Relaxed point defects in Pt3P5Sb (P3)

Each is one defect in a periodic cell, named by the atoms that it adds and removes. Nearby atoms may have rearranged, and its site needn't be the most stable one. Unless it was free, the lattice is the bulk crystal's, which may come from another functional.

Pt in place of one P atom (P159Pt97Sb32, charge +1), relaxed in r2SCAN:
288
Lattice="-8.2884 -14.356 0 -16.5769 0 0 0 0 -20.3521" pbc="T T T"
Pt -14.484 -3.578 -20.347
Pt -10.376 -3.568 -20.346
Pt -12.443 -0.005 -20.342
Pt -4.151 -0.013 -20.349
P -16.574 -9.567 -19.786
P -8.299 -9.567 -19.81
P -12.434 -2.381 -19.777
P -4.141 -2.382 -19.783
P -6.209 -7.005 -19.165
P -18.654 -14.217 -19.079
P -10.356 -14.219 -19.081
P -23.723 -12.606 -19.08
P -15.434 -12.621 -19.085
P -19.777 -9.024 -19.113
P -11.514 -9.034 -19.09
P -14.506 -7.044 -19.087
P -19.568 -5.436 -19.097
P -11.293 -5.44 -19.084
P -7.365 -1.854 -19.082
P -15.651 -1.845 -19.08
P -21.595 -10.073 -18.452
P -13.611 -13.663 -18.385
P -21.905 -13.633 -18.363
P -18.668 -12.118 -18.377
P -10.37 -12.121 -18.385
P -13.321 -10.093 -18.388
P -17.748 -6.48 -18.393
P -9.473 -6.485 -18.395
P -14.518 -4.944 -18.385
P -6.228 -4.937 -18.395
P -17.46 -2.905 -18.383
P -9.175 -2.914 -18.378
P -16.578 -9.568 -17.584
P -8.294 -9.55 -17.615
P -12.438 -2.382 -17.575
P -4.14 -2.382 -17.581
Pt -6.145 -8.385 -17.252
Pt -12.438 -11.962 -17.205
Pt -20.739 -11.916 -17.189
Pt -16.578 -4.778 -17.204
Pt -8.29 -4.795 -17.202
Pt -16.66 -11.977 -17.071
Pt -8.363 -11.942 -17.061
Pt -14.45 -8.43 -17.078
Pt -18.621 -8.288 -17.086
Pt -10.348 -8.29 -17.082
Pt -12.518 -4.798 -17.071
Pt -4.22 -4.795 -17.084
Pt -10.309 -1.249 -17.07
Pt -2.01 -1.241 -17.07
Pt -14.483 -1.094 -17.068
Pt -6.193 -1.116 -17.072
P -4.135 -7.162 -16.651
P -16.579 -14.352 -16.6
P -8.275 -14.319 -16.592
P -12.439 -7.171 -16.603
Sb -19.785 -13.778 -15.659
Sb -11.49 -13.799 -15.653
Sb -14.503 -11.864 -15.654
Sb -11.333 -10.214 -15.659
Sb -7.354 -6.69 -15.673
Sb -15.632 -6.619 -15.66
Sb -18.647 -4.681 -15.657
Sb -10.358 -4.681 -15.658
Sb -7.167 -3.052 -15.658
Sb -15.459 -3.028 -15.659
Sb -22.802 -11.619 -15.58
Sb -19.597 -10.202 -15.634
P -17.61 -11.364 -14.809
P -9.37 -11.362 -14.785
P -14.517 -9.573 -14.816
P -17.604 -7.779 -14.815
P -9.362 -7.79 -14.802
P -13.475 -4.168 -14.807
P -5.182 -4.196 -14.815
P -10.371 -2.391 -14.81
P -2.078 -2.39 -14.811
P -13.477 -0.559 -14.807
P -5.174 -0.605 -14.808
Pt -6.199 -9.237 -14.726
Sb -8.28 -14.336 -14.101
Sb -20.723 -7.232 -14.138
Sb -12.444 -7.172 -14.11
Sb -8.287 -0.009 -14.111
Pt -16.571 -9.573 -13.512
Pt -12.438 -2.376 -13.513
Pt -4.147 -2.401 -13.516
Pt -14.427 -13.179 -13.402
Pt -22.715 -13.119 -13.396
Pt -18.666 -13.09 -13.394
Pt -10.403 -13.087 -13.393
Pt -12.508 -9.633 -13.401
Pt -8.431 -9.599 -13.447
Pt -18.577 -6 -13.409
Pt -10.287 -5.991 -13.404
Pt -14.543 -5.897 -13.403
Pt -6.246 -5.937 -13.416
Pt -8.339 -2.466 -13.405
Pt -16.634 -2.448 -13.404
Pt -20.632 -9.672 -13.277
P -12.445 -11.964 -12.862
P -16.588 -4.78 -12.866
P -8.286 -4.798 -12.873
P -20.676 -11.975 -12.824
P -15.648 -11.442 -12.187
P -7.389 -11.427 -12.167
P -10.431 -9.441 -12.16
P -7.132 -7.88 -12.196
P -15.428 -7.827 -12.188
P -11.51 -4.252 -12.194
P -3.222 -4.265 -12.197
P -14.516 -2.251 -12.194
P -6.225 -2.27 -12.194
P -11.275 -0.657 -12.187
P -2.998 -0.662 -12.191
P -18.592 -9.444 -12.13
P -17.458 -12.467 -11.424
P -9.19 -12.471 -11.422
P -13.639 -8.893 -11.43
P -5.317 -8.907 -11.399
P -18.631 -7.346 -11.425
P -10.359 -7.349 -11.431
P -13.326 -5.278 -11.439
P -5.035 -5.294 -11.445
P -9.48 -1.723 -11.437
P -1.2 -1.716 -11.435
P -14.494 -0.165 -11.439
P -6.205 -0.183 -11.437
P -20.709 -11.976 -10.668
P -12.441 -11.967 -10.697
P -16.581 -4.783 -10.702
P -8.284 -4.795 -10.707
Pt -14.52 -10.752 -10.168
Pt -10.353 -10.766 -10.163
Pt -6.231 -10.755 -10.157
Pt -16.581 -7.192 -10.166
Pt -12.441 -7.173 -10.175
Pt -8.295 -7.202 -10.175
Pt -4.143 -7.176 -10.168
Pt -14.486 -3.582 -10.176
Pt -10.373 -3.575 -10.177
Pt -6.196 -3.592 -10.178
Pt -2.087 -3.574 -10.175
Pt -12.44 -0.023 -10.168
Pt -8.285 -0.006 -10.175
Pt -4.155 -0.022 -10.172
Pt -0.004 0 -10.173
Pt -18.613 -10.771 -10.143
P -16.567 -9.569 -9.588
P -8.291 -9.572 -9.596
P -12.433 -2.394 -9.606
P -4.146 -2.395 -9.607
P -18.646 -14.234 -8.903
P -10.362 -14.231 -8.905
P -23.721 -12.628 -8.902
P -15.431 -12.628 -8.903
P -19.793 -9.035 -8.896
P -11.516 -9.032 -8.903
P -6.218 -7.051 -8.907
P -14.505 -7.046 -8.902
P -19.574 -5.443 -8.905
P -11.29 -5.445 -8.91
P -15.652 -1.857 -8.908
P -7.362 -1.862 -8.908
P -21.897 -13.667 -8.204
P -13.608 -13.667 -8.206
P -18.656 -12.14 -8.191
P -10.375 -12.133 -8.201
P -21.603 -10.096 -8.198
P -13.321 -10.095 -8.203
P -17.753 -6.484 -8.204
P -9.467 -6.486 -8.212
P -6.228 -4.952 -8.209
P -14.518 -4.946 -8.208
P -17.463 -2.916 -8.21
P -9.174 -2.918 -8.211
P -16.574 -9.571 -7.39
P -8.289 -9.572 -7.398
P -12.434 -2.394 -7.403
P -4.146 -2.392 -7.405
Pt -20.721 -11.966 -7.02
Pt -12.434 -11.963 -7.024
Pt -16.577 -4.781 -7.026
Pt -8.291 -4.786 -7.03
Pt -16.655 -11.985 -6.888
Pt -8.372 -11.983 -6.894
Pt -14.447 -8.432 -6.893
Pt -6.16 -8.433 -6.896
Pt -18.623 -8.293 -6.892
Pt -10.338 -8.293 -6.899
Pt -12.515 -4.8 -6.897
Pt -4.226 -4.8 -6.897
Pt -10.305 -1.258 -6.897
Pt -2.017 -1.257 -6.898
Pt -14.481 -1.116 -6.896
Pt -6.193 -1.118 -6.897
P -12.433 -7.173 -6.423
P -4.144 -7.173 -6.424
P -8.288 -0.002 -6.421
P -0.002 0 -6.424
Sb -19.774 -13.807 -5.476
Sb -11.487 -13.804 -5.479
Sb -22.791 -11.863 -5.48
Sb -14.499 -11.862 -5.478
Sb -19.597 -10.221 -5.479
Sb -11.314 -10.218 -5.479
Sb -15.63 -6.62 -5.478
Sb -7.343 -6.622 -5.482
Sb -18.645 -4.681 -5.481
Sb -10.358 -4.683 -5.482
Sb -15.457 -3.04 -5.478
Sb -7.171 -3.041 -5.479
P -17.613 -11.36 -4.629
P -9.33 -11.358 -4.634
P -14.509 -9.573 -4.633
P -6.221 -9.572 -4.638
P -17.604 -7.776 -4.633
P -9.321 -7.774 -4.637
P -13.471 -4.177 -4.631
P -5.182 -4.174 -4.635
P -10.367 -2.395 -4.632
P -2.076 -2.393 -4.633
P -13.463 -0.601 -4.631
P -5.175 -0.598 -4.633
Sb -16.579 -14.354 -3.93
Sb -8.291 -14.352 -3.932
Sb -12.435 -7.174 -3.932
Sb -4.142 -7.172 -3.934
Pt -16.576 -9.569 -3.339
Pt -8.292 -9.567 -3.347
Pt -12.434 -2.389 -3.335
Pt -4.143 -2.386 -3.338
Pt -22.714 -13.173 -3.23
Pt -14.425 -13.17 -3.226
Pt -18.681 -13.081 -3.224
Pt -10.393 -13.078 -3.226
Pt -20.772 -9.633 -3.234
Pt -12.487 -9.633 -3.227
Pt -18.563 -5.99 -3.23
Pt -10.282 -5.991 -3.229
Pt -14.534 -5.899 -3.225
Pt -6.247 -5.896 -3.232
Pt -16.627 -2.451 -3.225
Pt -8.344 -2.453 -3.224
P -20.724 -11.961 -2.696
P -12.436 -11.961 -2.689
P -16.575 -4.778 -2.689
P -8.293 -4.78 -2.694
P -15.65 -11.436 -2.016
P -7.369 -11.438 -2.03
P -18.654 -9.439 -2.021
P -10.372 -9.438 -2.022
P -15.422 -7.83 -2.017
P -7.138 -7.828 -2.031
P -11.508 -4.255 -2.013
P -3.21 -4.25 -2.021
P -14.512 -2.256 -2.011
P -6.227 -2.254 -2.018
P -11.285 -0.651 -2.009
P -2.99 -0.649 -2.014
P -17.464 -12.461 -1.26
P -9.18 -12.458 -1.264
P -13.628 -8.892 -1.261
P -5.338 -8.888 -1.279
P -18.628 -7.35 -1.272
P -10.36 -7.351 -1.267
P -13.323 -5.278 -1.259
P -5.029 -5.268 -1.275
P -9.488 -1.712 -1.256
P -1.192 -1.708 -1.259
P -14.493 -0.168 -1.258
P -6.205 -0.17 -1.259
P -20.721 -11.961 -0.533
P -12.435 -11.961 -0.526
P -16.574 -4.778 -0.526
P -8.292 -4.775 -0.532
Pt -16.579 -14.353 0.002
Pt -8.288 -14.346 0.002
Pt -18.625 -10.76 -0.004
Pt -10.344 -10.76 -0.005
Pt -14.519 -10.747 0.001
Pt -6.232 -10.747 -0.025
Pt -20.709 -7.163 -0.026
Pt -16.582 -7.192 -0.001
Pt -12.437 -7.174 0.001
Pt -8.304 -7.187 -0.018
Pt -6.195 -3.573 -0.004
Pt -2.081 -3.563 0

One P vacancy (P159Pt96Sb32, charge +3), relaxed in r2SCAN:
287
Lattice="-8.2884 -14.356 0 -16.5769 0 0 0 0 -20.3521" pbc="T T T"
Pt -18.631 -10.765 -20.345
Pt -14.521 -10.752 -20.344
Pt -10.337 -10.763 -20.346
Pt -6.228 -10.753 -20.345
Pt -20.721 -7.182 -20.347
Pt -16.586 -7.201 -20.345
Pt -8.295 -7.2 -20.344
Pt -14.484 -3.584 -20.345
Pt -10.376 -3.571 -20.345
Pt -6.196 -3.588 -20.345
Pt -2.084 -3.574 -20.344
Pt -12.441 -0.017 -20.345
Pt -8.292 0.001 -20.347
Pt -4.153 -0.018 -20.344
Pt 0.002 0.001 -20.347
P -16.58 -9.573 -19.778
P -8.285 -9.572 -19.778
P -12.433 -2.389 -19.778
P -4.145 -2.392 -19.778
P -18.651 -14.23 -19.076
P -10.357 -14.23 -19.078
P -23.72 -12.624 -19.078
P -15.435 -12.625 -19.079
P -19.796 -9.037 -19.077
P -11.508 -9.035 -19.085
P -14.504 -7.054 -19.084
P -6.215 -7.054 -19.078
P -19.579 -5.449 -19.079
P -11.289 -5.447 -19.086
P -15.651 -1.855 -19.079
P -7.365 -1.855 -19.077
P -21.897 -13.664 -18.379
P -13.611 -13.667 -18.378
P -18.662 -12.131 -18.379
P -10.37 -12.13 -18.382
P -21.606 -10.096 -18.379
P -13.317 -10.095 -18.385
P -17.753 -6.491 -18.382
P -9.465 -6.487 -18.385
P -14.517 -4.953 -18.385
P -6.227 -4.953 -18.379
P -17.462 -2.915 -18.379
P -9.176 -2.914 -18.382
P -16.577 -9.572 -17.575
P -8.288 -9.57 -17.575
P -12.435 -2.394 -17.575
P -4.144 -2.393 -17.576
Pt -20.722 -11.964 -17.187
Pt -12.432 -11.964 -17.202
Pt -16.579 -4.787 -17.202
Pt -8.29 -4.783 -17.203
Pt -16.664 -11.985 -17.063
Pt -8.37 -11.982 -17.06
Pt -14.446 -8.436 -17.073
Pt -6.155 -8.437 -17.063
Pt -18.626 -8.295 -17.059
Pt -10.338 -8.294 -17.074
Pt -12.517 -4.806 -17.073
Pt -4.227 -4.806 -17.064
Pt -10.305 -1.256 -17.058
Pt -2.014 -1.256 -17.064
Pt -14.482 -1.111 -17.064
Pt -6.194 -1.115 -17.064
P -16.583 -14.354 -16.585
P -8.287 -14.352 -16.588
P -20.72 -7.18 -16.586
P -12.433 -7.177 -16.606
Sb -11.487 -13.804 -15.654
Sb -14.5 -11.866 -15.657
Sb -11.317 -10.219 -15.661
Sb -15.626 -6.624 -15.661
Sb -7.341 -6.622 -15.659
Sb -18.646 -4.684 -15.654
Sb -10.358 -4.692 -15.661
Sb -15.46 -3.044 -15.657
Sb -7.168 -3.044 -15.654
Sb -19.784 -13.807 -15.637
Sb -22.789 -11.854 -15.64
Sb -19.593 -10.23 -15.64
P -17.606 -11.361 -14.778
P -9.337 -11.358 -14.803
P -14.506 -9.576 -14.816
P -6.222 -9.566 -14.781
P -17.6 -7.77 -14.803
P -9.32 -7.775 -14.817
P -13.473 -4.184 -14.814
P -5.181 -4.183 -14.807
P -10.361 -2.408 -14.805
P -2.076 -2.396 -14.807
P -13.469 -0.609 -14.782
P -5.176 -0.601 -14.806
Sb -24.849 -14.348 -14.091
Sb -16.593 -14.348 -14.088
Sb -20.721 -7.196 -14.09
Sb -12.433 -7.179 -14.115
Pt -16.564 -9.562 -13.511
Pt -8.304 -9.563 -13.512
Pt -12.432 -2.409 -13.511
Pt -4.144 -2.393 -13.516
Pt -14.425 -13.174 -13.401
Pt -10.394 -13.085 -13.398
Pt -12.487 -9.636 -13.404
Pt -18.567 -5.99 -13.398
Pt -10.278 -5.998 -13.405
Pt -14.533 -5.903 -13.405
Pt -6.245 -5.906 -13.402
Pt -16.629 -2.456 -13.399
Pt -8.337 -2.461 -13.398
Pt -22.681 -13.142 -13.326
Pt -18.722 -13.071 -13.32
Pt -20.759 -9.677 -13.324
P -20.723 -11.963 -12.974
P -12.438 -11.965 -12.869
P -16.576 -4.781 -12.867
P -8.286 -4.789 -12.871
P -15.634 -11.438 -12.204
P -7.425 -11.391 -12.165
P -18.591 -9.411 -12.166
P -10.381 -9.439 -12.194
P -15.417 -7.825 -12.194
P -7.145 -7.818 -12.205
P -11.501 -4.271 -12.193
P -3.217 -4.252 -12.193
P -14.52 -2.275 -12.203
P -6.217 -2.268 -12.192
P -11.288 -0.731 -12.163
P -2.998 -0.659 -12.192
P -17.426 -12.459 -11.399
P -9.209 -12.471 -11.432
P -13.625 -8.892 -11.439
P -5.364 -8.864 -11.399
P -10.352 -7.354 -11.44
P -18.63 -7.323 -11.433
P -13.319 -5.289 -11.439
P -5.027 -5.279 -11.437
P -9.46 -1.743 -11.431
P -1.203 -1.715 -11.437
P -14.504 -0.209 -11.401
P -6.202 -0.185 -11.437
P -12.439 -11.969 -10.705
P -16.577 -4.779 -10.705
P -8.28 -4.79 -10.702
Pt -8.306 -14.353 -10.177
Pt -14.515 -10.754 -10.175
Pt -10.36 -10.77 -10.172
Pt -18.489 -10.691 -10.16
Pt -6.366 -10.665 -10.16
Pt -20.71 -7.164 -10.176
Pt -16.581 -7.177 -10.172
Pt -12.432 -7.178 -10.176
Pt -8.293 -7.195 -10.175
Pt -14.487 -3.586 -10.176
Pt -10.356 -3.589 -10.17
Pt -6.19 -3.588 -10.171
Pt -2.087 -3.567 -10.17
Pt -12.445 -0.18 -10.158
Pt -8.281 -0.018 -10.175
Pt -4.156 -0.023 -10.17
P -16.512 -9.513 -9.578
P -8.372 -9.544 -9.579
P -12.411 -2.479 -9.579
P -4.144 -2.393 -9.601
P -18.649 -14.265 -8.917
P -10.369 -14.232 -8.901
P -23.749 -12.606 -8.92
P -15.43 -12.639 -8.906
P -19.767 -9.021 -8.92
P -11.522 -9.034 -8.907
P -14.497 -7.042 -8.906
P -6.204 -7.044 -8.903
P -11.281 -5.46 -8.907
P -19.571 -5.437 -8.903
P -15.663 -1.851 -8.907
P -7.357 -1.866 -8.902
P -21.897 -13.637 -8.272
P -18.68 -12.145 -8.27
P -21.583 -10.105 -8.269
P -13.61 -13.675 -8.203
P -10.382 -12.137 -8.201
P -13.319 -10.102 -8.205
P -17.752 -6.476 -8.2
P -9.457 -6.486 -8.204
P -14.521 -4.948 -8.206
P -6.22 -4.95 -8.203
P -17.467 -2.91 -8.204
P -9.162 -2.924 -8.199
P -16.584 -9.574 -7.386
P -8.282 -9.577 -7.385
P -12.428 -2.387 -7.387
P -4.144 -2.394 -7.395
Pt -20.721 -11.964 -7.063
Pt -12.442 -11.967 -7.025
Pt -16.575 -4.775 -7.025
Pt -8.281 -4.793 -7.024
Pt -16.663 -11.995 -6.908
Pt -8.374 -11.984 -6.893
Pt -14.446 -8.432 -6.898
Pt -6.145 -8.434 -6.907
Pt -18.624 -8.291 -6.893
Pt -10.343 -8.295 -6.899
Pt -12.511 -4.811 -6.898
Pt -4.221 -4.803 -6.892
Pt -10.299 -1.262 -6.892
Pt -2.019 -1.254 -6.893
Pt -14.488 -1.106 -6.91
Pt -6.194 -1.122 -6.892
P -8.289 -14.351 -6.419
P -20.716 -7.178 -6.419
P -12.432 -7.178 -6.412
P -8.29 -0.004 -6.418
Sb -19.776 -13.797 -5.49
Sb -11.492 -13.805 -5.47
Sb -22.782 -11.867 -5.489
Sb -14.51 -11.867 -5.473
Sb -19.606 -10.228 -5.489
Sb -11.314 -10.226 -5.477
Sb -15.634 -6.623 -5.477
Sb -7.335 -6.633 -5.473
Sb -18.643 -4.681 -5.47
Sb -10.352 -4.687 -5.475
Sb -15.453 -3.034 -5.473
Sb -7.164 -3.05 -5.47
P -17.619 -11.366 -4.636
P -9.327 -11.361 -4.627
P -14.514 -9.577 -4.633
P -6.213 -9.579 -4.637
P -17.607 -7.779 -4.627
P -9.316 -7.783 -4.632
P -13.468 -4.178 -4.632
P -5.177 -4.184 -4.624
P -10.365 -2.398 -4.628
P -2.077 -2.392 -4.626
P -13.463 -0.595 -4.636
P -5.178 -0.604 -4.625
Sb -8.288 -14.352 -3.924
Sb -20.718 -7.183 -3.924
Sb -12.434 -7.18 -3.917
Sb -8.294 -0.004 -3.924
Pt -16.58 -9.571 -3.34
Pt -8.287 -9.574 -3.34
Pt -12.431 -2.39 -3.339
Pt -4.144 -2.393 -3.334
Pt -22.71 -13.17 -3.227
Pt -14.43 -13.175 -3.22
Pt -18.684 -13.083 -3.228
Pt -10.392 -13.082 -3.222
Pt -20.771 -9.64 -3.227
Pt -12.486 -9.64 -3.223
Pt -18.568 -5.994 -3.221
Pt -10.278 -5.995 -3.223
Pt -14.538 -5.902 -3.225
Pt -6.243 -5.91 -3.22
Pt -16.627 -2.452 -3.22
Pt -8.34 -2.461 -3.22
P -20.722 -11.964 -2.686
P -12.437 -11.966 -2.683
P -16.579 -4.782 -2.683
P -8.287 -4.788 -2.682
P -15.655 -11.438 -2.01
P -7.36 -11.438 -2.012
P -18.658 -9.444 -2.011
P -10.368 -9.443 -2.011
P -15.427 -7.834 -2.011
P -7.134 -7.838 -2.01
P -11.506 -4.258 -2.011
P -3.217 -4.26 -2.009
P -14.511 -2.259 -2.01
P -6.225 -2.265 -2.009
P -11.281 -0.654 -2.011
P -2.992 -0.655 -2.009
P -17.471 -12.463 -1.258
P -9.176 -12.463 -1.256
P -13.631 -8.899 -1.258
P -5.337 -8.9 -1.258
P -18.638 -7.356 -1.256
P -10.346 -7.356 -1.258
P -13.324 -5.281 -1.258
P -5.033 -5.286 -1.255
P -9.484 -1.717 -1.256
P -1.194 -1.717 -1.253
P -14.492 -0.173 -1.258
P -6.206 -0.177 -1.254
P -20.721 -11.965 -0.522
P -12.434 -11.964 -0.519
P -16.576 -4.786 -0.519
P -8.288 -4.788 -0.519
Pt -12.434 -7.179 -0.002
